Relaxed crystal structures

SiS2 (P-4m2), relaxed in r2SCAN+rVV10:
{"group": "P-4m2", "cell": {"a": 3.358, "c": 5.604}, "sites": [["Si", "1a", 0, 0, 0], ["S", "2g", 0, 0.5, 0.2393]]}

SiSeS (Pmmn), relaxed in r2SCAN+rVV10:
{"group": "Pmmn", "origin": 1, "cell": {"a": 3.517, "b": 3.417, "c": 11.313}, "sites": [["Si", "2a", 0, 0, 0.2589], ["S", "2b", 0, 0.5, 0.3766], ["Se", "2b", 0, 0.5, 0.8702]]}

Hg2Si3S8 (P-4), relaxed in r2SCAN+rVV10:
{"group": "P-4", "cell": {"a": 5.615, "c": 9.391}, "sites": [["Hg", "1a", 0, 0, 0], ["Hg", "1c", 0.5, 0.5, 0], ["Si", "1b", 0, 0, 0.5], ["Si", "2g", 0, 0.5, 0.2776], ["S", "4h", 0.761, 0.2695, 0.1681], ["S", "4h", 0.2222, 0.2555, 0.3927]]}

Ag2SiS3 (Imm2), relaxed in r2SCAN+rVV10:
{"group": "Imm2", "cell": {"a": 3.589, "b": 11.279, "c": 6.146}, "sites": [["Si", "2a", 0, 0, 0], ["Ag", "4d", 0, 0.3539, 0.0339], ["S", "2b", 0, 0.5, 0.7226], ["S", "4d", 0, 0.1574, 0.8268]]}
